Relaxed structures: amorphous Ge20Sb5Se46Te29

A learned potential made each cell by melting and quenching, and DFT then relaxed it at 0 K.

A cell of the glass, with its volume free (Ge20Sb4Se46Te29), relaxed in r2SCAN+rVV10:
99
Lattice="14.8277 0 0 0 14.8277 0 0 0 14.8277" pbc="T T T"
Se 13.738 6.535 0.149
Se 5.368 3.77 0.246
Se 9.812 5.289 0.811
Se 14.076 14.121 0.984
Se 3.861 10.995 1.145
Se 4.908 0.335 1.287
Se 1.129 3.672 1.498
Te 12.842 1.4 1.867
Sb 2.976 5.514 2.046
Ge 9.034 9.805 2.024
Ge 14.468 5.425 2.103
Ge 5.705 2.382 2.212
Te 11.05 11.363 2.225
Se 5.64 7.776 2.327
Te 8.321 14.386 2.64
Ge 5.34 10.097 2.786
Te 8.233 2.28 2.929
Se 0.324 10.938 2.865
Se 7.41 11.176 3.112
Ge 2.634 11.6 3.095
Ge 14.816 13.348 3.075
Se 12.441 4.736 3.189
Se 9.428 7.742 3.206
Se 1.085 6.721 3.433
Se 2.248 13.887 3.599
Se 4.092 2.655 3.947
Se 12.894 8.294 4.272
Ge 6.021 7.091 4.581
Se 7.157 4.993 4.698
Se 4.034 10.598 4.71
Se 13.181 13.809 4.738
Se 0.355 2.428 5.005
Ge 13.269 3.818 5.224
Ge 9.238 8.441 5.437
Ge 4.986 4.265 5.464
Se 3.942 6.402 5.485
Sb 13.998 10.174 5.685
Se 11.334 2.588 5.878
Te 9.092 13.54 5.88
Se 6.943 8.763 5.996
Se 10.277 10.527 5.987
Ge 14.27 0.566 6.176
Se 1.245 8.747 6.17
Te 7.883 1.202 6.299
Ge 12.428 7.165 6.306
Se 10.158 6.545 6.574
Se 13.875 5.403 6.894
Se 1.265 14.264 7.186
Se 4.788 3.002 7.48
Te 12.401 1.34 7.811
Se 7.657 12.561 7.843
Se 13.043 8.818 7.973
Se 4.343 9.606 7.964
Te 1.88 10.003 8.331
Ge 10.996 10.154 8.271
Se 2.464 6.314 8.587
Se 6.392 6.545 8.552
Te 7.23 0.094 8.836
Te 12.253 12.372 8.765
Se 1.112 3.108 8.95
Ge 3.27 4.129 8.995
Ge 1.562 0.773 9.115
Se 7.778 3.304 9.054
Ge 4.396 7.593 9.248
Se 9.662 9.262 9.855
Se 3.745 0.454 9.989
Te 10.168 3.233 10.18
Se 9.838 5.972 10.162
Ge 6.574 4.965 10.316
Te 5.506 12.135 10.369
Te 9.466 0.315 10.681
Te 12.291 6.573 11.029
Se 0.315 14.748 10.989
Te 13.223 4.023 11.124
Te 6.503 9.712 11.23
Te 10.995 12.417 11.271
Te 4.337 4.231 11.37
Te 0.576 7.522 11.524
Se 4.402 8.301 11.547
Ge 2.453 0.12 11.989
Te 8.069 6.001 12.157
Te 12.01 9.898 12.222
Se 6.005 0.917 12.44
Te 11.987 0.155 12.498
Te 1.275 9.993 12.548
Ge 5.52 13.394 12.689
Se 2.326 1.984 13.448
Se 3.214 13.19 13.398
Sb 0.936 5.577 13.602
Te 10.032 3.605 13.759
Te 12.699 2.703 14.093
Te 13.903 10.54 14.112
Ge 4.57 1.7 14.204
Se 6.996 12.392 14.217
Te 10.541 7.468 14.373
Te 8.311 9.04 14.486
Sb 8.516 14.497 14.64
Se 2.818 6.952 14.694
Te 10.94 13.082 14.678

A cell of the glass, with its volume free (Ge20Sb6Se46Te29), relaxed in r2SCAN+rVV10:
101
Lattice="14.8122 0 0 0 14.8122 0 0 0 14.8122" pbc="T T T"
Ge 1.089 1.312 0.037
Ge 5.411 4.092 0.042
Te 1.35 3.826 0.152
Se 7.286 5.593 0.21
Se 13.591 0.793 0.32
Se 5.745 1.793 0.512
Ge 6.568 9.779 0.631
Se 4.687 8.309 0.672
Ge 13.503 13.296 0.756
Se 8.684 8.685 0.983
Se 11.153 13.147 1.036
Te 1.815 9.77 1.472
Ge 5.8 6.569 1.821
Se 12.449 9.711 1.937
Se 4.244 4.796 2.018
Ge 10.477 5.168 2.112
Se 2.245 1.089 2.164
Te 3.704 13.823 2.246
Te 12.712 3.864 2.316
Se 6.26 11.446 2.31
Se 1.47 7.406 2.356
Se 8.51 3.801 2.645
Ge 14.499 10.553 2.738
Se 14.533 12.933 2.854
Ge 8.735 8.263 3.326
Te 9.854 14.517 3.523
Se 10.566 6.862 3.833
Sb 4.645 10.097 3.851
Se 6.556 7.413 3.978
Te 5.949 0.062 4.072
Se 9.34 10.343 4.304
Se 2.961 12.371 4.333
Sb 12.337 0.589 4.523
Te 0.989 4.002 4.486
Ge 1.072 7.831 4.667
Ge 8.968 3.162 4.887
Se 14.735 9.907 5.003
Te 11.583 3.226 5.265
Te 14.208 6.047 5.44
Te 8.372 0.68 5.705
Ge 4.832 13.124 5.796
Se 5.846 10.957 5.994
Se 3.002 7.897 6.067
Te 3.034 3.587 6.277
Se 7.803 4.662 6.33
Se 1.366 0.241 6.6
Ge 9.243 10.035 6.655
Te 13.19 12.331 6.725
Se 9.083 12.346 7.144
Se 7.801 8.201 7.237
Te 12.067 14.775 7.238
Se 2.274 11.511 7.608
Se 11.187 9.2 7.753
Ge 0.562 13.151 7.842
Ge 1.489 2.269 7.904
Te 11.249 5.453 7.984
Se 14.164 3.298 8.072
Se 5.953 0.933 8.216
Te 2.035 6.801 8.229
Sb 3.796 13.618 8.287
Te 14.351 7.919 8.372
Te 8.608 3.778 8.589
Ge 9.674 7.487 8.581
Se 5.287 6.384 9.424
Se 5.747 12.247 9.413
Ge 9.623 12.422 9.49
Te 5.256 8.885 9.575
Te 6.215 3.083 9.856
Se 2.545 2.084 10.02
Ge 6.626 14.357 10.026
Se 0.465 13.431 10.237
Se 11.832 12.295 10.252
Se 8.963 14.569 10.264
Ge 14.008 3.978 10.362
Se 8.597 10.542 10.422
Te 11.698 5.192 10.73
Te 14.568 9.437 10.651
Se 9.146 7.243 10.839
Sb 11.089 9.816 10.94
Se 1.052 5.389 11.077
Ge 0.899 0.784 11.168
Te 6.516 5.609 11.597
Te 3.46 8.405 11.637
Se 13.781 2.021 11.732
Se 5.415 0.201 11.961
Se 2.57 10.722 11.954
Te 14.685 7.177 12.496
Te 8.78 2.757 12.571
Se 4.352 4.552 12.778
Te 6.503 10.87 13.102
Se 2.053 14.784 13.118
Ge 7.052 1.012 13.482
Se 10.736 10.377 13.477
Sb 10.529 14.477 13.652
Te 4.019 11.692 13.885
Se 14.43 11.929 13.886
Sb 13.074 9.679 14.243
Se 10.444 2.17 14.42
Te 13.401 4.826 14.494
Te 10.718 6.122 14.53
Se 8.131 13.981 14.492

A cell of the glass, with its volume free (Ge20Sb4Se46Te29), relaxed in r2SCAN+rVV10:
99
Lattice="14.7412 0 0 0 14.7412 0 0 0 14.7412" pbc="T T T"
Te 2.269 5.702 0.365
Se 1.321 8.32 0.415
Te 3.138 2.782 0.512
Ge 3.577 11.567 0.458
Te 6.147 1.636 0.591
Te 6.096 6.074 0.816
Se 7.992 9.68 0.858
Se 5.5 12.886 1.019
Te 9.249 13.34 1.056
Se 1.472 12.4 1.23
Te 10.687 2.533 1.362
Se 4.229 9.52 1.473
Te 1.095 1.597 1.912
Ge 6.185 10.806 1.959
Se 13.088 6.289 2.053
Se 13.797 9.89 2.237
Te 8.268 5.416 2.392
Ge 12.319 4.135 2.741
Te 3.233 6.205 2.925
Se 10.358 8.43 3.604
Ge 1.845 12.599 3.556
Te 6.812 3.535 3.839
Ge 12.035 10.11 3.821
Se 11.13 12.279 3.791
Se 3.909 13.724 3.976
Ge 0.32 9.273 4.153
Se 6.845 10.949 4.236
Te 1.566 2.739 4.378
Te 6.981 8.375 4.416
Se 14.682 13.809 4.415
Se 10.645 4.533 4.52
Te 0.941 6.725 4.478
Se 2.234 10.549 4.677
Te 13.545 3.313 4.905
Se 7.555 14.286 5.231
Sb 11.584 6.874 5.303
Te 4.559 7.845 5.557
Ge 1.242 0.485 5.832
Se 13.311 9.677 5.817
Sb 11.577 12.525 6.349
Se 11.255 0.343 6.37
Sb 6.93 4.534 6.461
Te 3.461 14.068 6.464
Se 5.361 2.424 6.586
Ge 7.377 1.211 6.941
Se 9.696 7.321 7.085
Ge 7.622 12.868 7.15
Se 8.9 2.967 7.247
Se 9.41 11.375 7.268
Se 5.815 11.27 7.494
Te 1.141 8.145 7.584
Se 0.216 1.593 7.666
Se 2.738 4.365 7.752
Se 14.509 12.484 8.114
Te 12.637 4.557 8.263
Te 5.295 7.576 8.345
Se 11.455 0.101 8.708
Ge 2.904 6.57 8.653
Se 7.567 14.535 8.842
Ge 10.95 6.446 8.874
Ge 13.854 14.613 8.91
Te 2.028 11.908 9.219
Se 3.643 0.989 9.596
Ge 3.735 3.367 9.69
Se 11.663 10.304 9.653
Se 5.242 11.792 9.7
Se 6.054 3.92 9.937
Te 0.963 9.494 10.037
Se 8.255 9.087 10.055
Se 9.398 5.233 10.298
Te 12.559 7.983 10.313
Se 13.348 4.978 10.685
Se 14.629 0.541 11.037
Te 1.98 6.511 11.115
Ge 6.657 10.443 11.142
Te 5.546 6.174 11.227
Se 2.491 3.993 11.604
Ge 11.198 4.543 11.723
Se 11.022 13.528 11.704
Te 4.929 0.623 11.783
Ge 11.721 11.245 11.82
Se 10.997 2.198 12.059
Sb 7.879 7.492 12.108
Se 7.559 12.312 12.327
Ge 13.29 13.888 12.38
Se 13.978 11.63 12.554
Se 5.669 8.949 12.69
Se 3.116 11.823 12.876
Te 2.967 14.399 13.37
Te 14.19 8.025 13.498
Se 10.615 9.971 13.495
Se 10.805 5.844 13.661
Te 6.083 3.929 13.776
Se 14.082 3.815 13.968
Ge 12.289 2.235 14.093
Ge 8.788 11.379 14.143
Te 8.706 0.781 14.253
Se 13.338 0.133 14.533
Ge 13.037 5.898 14.477

A cell of the glass, with its volume free (Ge20Sb6Se46Te29), relaxed in r2SCAN+rVV10:
101
Lattice="14.9499 0 0 0 14.9499 0 0 0 14.9499" pbc="T T T"
Ge 6.69 4.96 0.488
Te 12.194 6.575 0.579
Te 3.696 1.853 0.746
Se 10.439 3.072 0.652
Se 4.813 6.42 0.663
Te 13.961 11.053 0.656
Se 7.362 9.329 0.778
Te 6.962 13.519 1.086
Te 9.84 9.704 1.227
Te 9.678 13.837 1.385
Te 2.739 9.553 1.578
Se 1.138 5.708 1.825
Te 2.596 14.465 1.79
Se 6.955 1.711 2.214
Se 13.418 2.939 2.235
Ge 13.731 5.319 2.185
Sb 9.505 1.551 2.479
Se 6.949 4.043 2.722
Te 10.421 7.444 2.688
Te 0.752 11.285 2.705
Ge 6.566 9.109 3.043
Te 5.157 6.903 3.187
Se 5.009 10.868 3.617
Se 12.05 11.065 3.665
Te 0.373 2.27 3.787
Sb 9.457 11.588 3.832
Te 6.301 13.066 3.767
Se 12.423 14.565 3.961
Ge 1.038 6.258 4.154
Se 13.625 6.125 4.446
Te 8.495 8.982 4.768
Se 11.546 3.466 4.93
Se 1.68 8.264 5.219
Se 2.44 4.72 5.327
Ge 11.392 1.13 5.465
Te 1.662 14.417 5.659
Ge 13.995 14.177 5.755
Se 8.047 2.796 6.043
Ge 11.916 11.243 5.998
Te 9.033 0.432 6.34
Sb 14.432 3.253 6.357
Ge 2.999 6.733 6.517
Te 5.393 7.808 6.544
Se 9.872 12.322 6.469
Se 11.89 8.951 6.588
Ge 9.982 3.923 6.687
Se 5.495 0.762 6.858
Se 9.475 6.212 6.852
Te 3.861 10.057 7.021
Se 13.863 12.155 6.985
Te 4.929 13.231 7.132
Se 13.104 0.976 7.249
Se 1.485 2.582 7.985
Se 5.279 4.281 8.012
Te 1.439 0.071 8.325
Se 2.273 6.526 8.749
Se 8.654 9.192 8.699
Se 6.683 12.326 8.73
Ge 11.026 9.082 8.766
Se 10.869 3.491 8.871
Sb 4.926 2 9.135
Ge 10.144 5.747 9.106
Te 0.171 9.72 9.207
Ge 4.555 5.966 9.698
Sb 2.948 9.415 9.679
Se 11.75 11.11 9.79
Se 11.891 7.156 9.875
Se 7.405 2.183 9.985
Se 9.148 13.506 10.194
Se 3.071 12.055 10.337
Se 8.268 5.772 10.552
Ge 8.228 8.149 10.778
Ge 5.363 12.327 10.756
Se 12.362 0.363 11.042
Te 13.849 4.41 11.075
Ge 7.673 0.18 11.187
Te 5.753 8.604 11.395
Ge 14.925 10.335 11.705
Te 3.483 4.671 11.831
Se 14.508 12.663 11.773
Se 5.484 14.454 11.838
Te 1.023 5.932 11.923
Ge 11.321 10.373 11.994
Ge 10.553 14.106 12.022
Te 1.234 1.5 12.14
Se 6.272 10.928 12.436
Se 9.579 8.846 12.608
Se 13.174 9.087 12.764
Se 2.022 9.827 12.802
Ge 13.703 1.208 12.858
Se 8.967 0.529 13.183
Se 12.912 3.461 13.251
Sb 9.098 3.847 13.418
Se 11.061 12.245 13.453
Se 6.581 3.236 13.781
Ge 14.885 13.007 14.112
Te 2.523 13.072 14.411
Te 1.509 2.935 14.517
Se 8.499 6.157 14.489
Te 1.398 8.127 14.683
Se 13.572 14.883 14.853

A cell of the glass, with its volume free (Ge20Sb4Se46Te29), relaxed in r2SCAN+rVV10:
99
Lattice="14.7732 0 0 0 14.7732 0 0 0 14.7732" pbc="T T T"
Se 2.699 0.888 0.175
Te 1.975 7.894 0.247
Ge 2.184 3.148 0.617
Se 7.238 1.966 0.741
Te 11.25 2.35 0.934
Sb 9.392 7.577 0.911
Te 13.801 8.355 0.854
Se 9.403 10.199 0.952
Te 0.374 12.704 1.047
Se 6.805 7.385 1.173
Se 0.089 3.364 1.688
Se 3.624 4.321 2.067
Se 2.838 12.579 2.337
Ge 3.172 0.11 2.372
Te 14.153 10.624 2.57
Sb 1.281 5.314 2.929
Te 12.59 5.784 2.853
Se 5.39 0.519 3.132
Ge 8.93 10.544 3.249
Te 9.334 0.464 3.447
Ge 7.044 7.155 3.5
Te 12.045 0.091 3.616
Se 3.921 9.604 3.634
Se 7.014 11.924 3.644
Se 8.061 5.01 3.857
Se 10.915 11.456 4.13
Se 2.024 1.201 4.168
Te 4.519 7.21 4.291
Se 11.362 4.005 4.351
Se 8.819 8.462 4.424
Ge 0.692 8.198 4.484
Te 12.789 7.866 4.688
Ge 4.237 1.579 4.906
Te 12.814 2.173 5.298
Se 1.009 4.245 5.32
Te 7.954 13.656 5.285
Se 4.785 3.864 5.387
Ge 3.114 10.266 5.808
Se 0.777 10.122 6.018
Ge 8.444 5.032 6.211
Se 3.753 12.49 6.309
Te 1.527 6.38 6.633
Sb 9.979 11.549 6.553
Se 4.938 0.704 7.018
Se 8.266 2.816 7.022
Se 10.615 5.733 6.952
Ge 5.878 2.84 7.223
Se 6.781 6.456 7.172
Se 12.171 10.043 7.211
Se 1.083 0.836 7.429
Se 4.122 8.773 7.393
Te 11.133 13.822 7.772
Se 14.154 6.722 7.982
Te 0.215 13.253 8.172
Se 6.565 11.399 8.477
Ge 4.28 12.062 8.614
Te 8.762 14.666 8.862
Ge 9.991 6.744 9.011
Se 8.885 8.859 9.066
Te 12.62 2.475 9.211
Ge 0.364 1.97 9.347
Se 1.692 3.926 9.255
Ge 6.625 5.503 9.323
Ge 11.19 9.456 9.266
Se 5.314 3.574 9.425
Te 2.991 9.911 9.444
Te 14.485 10.569 9.739
Ge 0.08 5.51 9.957
Se 3.965 13.897 10.043
Se 11.97 7.371 10.174
Se 8.842 4.994 10.323
Ge 1.607 13.624 10.339
Te 7.759 12.551 10.42
Se 6.081 7.342 10.731
Te 11.908 11.407 10.815
Se 1.294 7.108 11.237
Se 1.078 0.902 11.391
Te 12.962 4.305 11.352
Te 1.2 11.529 11.875
Se 8.353 1.556 12.103
Ge 7.783 6.383 12.143
Te 6.657 10.114 12.557
Te 12.179 14.186 12.658
Se 9.572 7.622 13.026
Te 4.032 9.054 13.091
Se 2.17 4.017 13.166
Se 6.512 4.819 13.305
Te 12.715 9.796 13.329
Ge 1 6.086 13.384
Se 5.327 13.953 13.552
Se 13.464 6.012 13.748
Ge 8.215 3.213 13.789
Ge 7.438 0.191 13.862
Te 13.289 1.445 14.111
Se 10.265 4.294 14.301
Se 8.758 13.111 14.304
Se 3.494 11.06 14.54
Te 12.358 12.26 14.733
Sb 6.261 11.864 14.757

A cell of the glass, with its volume free (Ge20Sb6Se46Te29), relaxed in r2SCAN+rVV10:
101
Lattice="14.9434 0 0 0 14.9434 0 0 0 14.9434" pbc="T T T"
Se 13.473 0.003 0.072
Te 3.324 11.114 0.178
Se 3.115 6.929 0.361
Se 11.727 8.764 0.402
Ge 0.299 13.407 0.518
Ge 1.121 9.717 0.643
Te 10.751 13.365 0.636
Se 5.417 3.77 0.685
Se 8.753 1.527 0.865
Se 14.334 11.32 1.152
Te 8.822 5.59 1.328
Se 8.372 12.576 1.326
Sb 5.332 7.798 1.515
Ge 7.512 3.396 1.727
Se 0.498 4.505 2.008
Ge 1.822 6.483 2.284
Se 1.64 14.329 2.262
Ge 7.887 14.705 2.253
Te 11.743 2.036 2.455
Se 5.581 14.731 2.532
Se 0.649 8.533 2.667
Ge 11.22 14.493 2.994
Se 3.202 2.348 3.134
Te 4.601 10.005 3.156
Te 11.504 7.237 3.271
Ge 14.891 0.038 3.889
Ge 5.281 1.611 4.046
Se 13.809 2.162 3.959
Te 10.18 4.921 4.037
Se 7.036 3.241 4.058
Se 3.371 6.152 4.081
Te 9.121 11.018 4.322
Te 13.056 13.185 4.272
Se 9.17 14.509 4.269
Se 8.278 8.611 4.472
Te 2.631 3.886 5.043
Te 1.044 11.39 5.104
Se 12.353 8.422 5.315
Te 5.908 9.016 5.421
Te 14.434 6.885 5.543
Te 4.655 13.131 5.778
Se 1.101 0.543 5.921
Se 9.551 2.237 6.396
Ge 2.158 13.403 6.36
Te 5.317 0.736 6.519
Te 10.415 11.446 6.722
Sb 6.033 5.836 6.873
Se 9.584 6.15 6.884
Se 14.445 10.865 7.058
Sb 11.082 0.332 7.36
Se 12.587 4.061 7.427
Se 2.992 9.46 7.493
Se 3.497 5.865 7.595
Ge 10.215 4.02 7.766
Sb 8.176 12.775 7.784
Te 0.061 7.187 8.175
Se 6.305 3.572 8.269
Ge 1.377 10.888 8.552
Se 1.931 13.19 8.712
Te 6.621 7.844 8.811
Ge 12.853 5.937 8.892
Te 10.636 7.337 9.03
Ge 4.235 4.287 9.222
Se 9.526 14.487 9.24
Se 2.353 2.861 9.323
Te 12.935 1.496 9.355
Ge 4.223 8.731 9.443
Se 8.099 11 9.651
Se 9.612 3.72 10.069
Se 5.689 14.092 10.101
Sb 13.174 10.505 10.41
Se 0.834 10.21 10.736
Se 4.24 10.681 10.871
Ge 6.275 11.881 10.86
Ge 11.747 3.315 10.996
Se 13.371 5.022 11.022
Te 2.853 7.145 11.067
Te 12.402 14.212 11.082
Se 4.743 5.494 11.229
Sb 2.514 1.404 11.512
Se 12.443 8.272 11.488
Se 6.653 2.577 11.898
Se 0.023 2.007 11.992
Ge 6.622 0.189 12.052
Te 8.997 7.642 12.536
Se 8.593 13.967 12.589
Se 12.831 11.573 12.737
Ge 14.327 14.795 12.753
Se 1.313 13.445 13.286
Se 2.927 3.094 13.399
Te 7.044 11.991 13.362
Te 11.473 2.572 13.493
Ge 13.129 9.328 13.533
Ge 5.14 2.37 13.745
Se 0.404 8.52 13.66
Te 7.116 6.117 13.842
Se 5.146 0.002 13.921
Te 5.132 9.318 14.04
Te 9.576 9.698 14.254
Te 12.246 4.99 14.647
Se 14.793 4.875 14.693
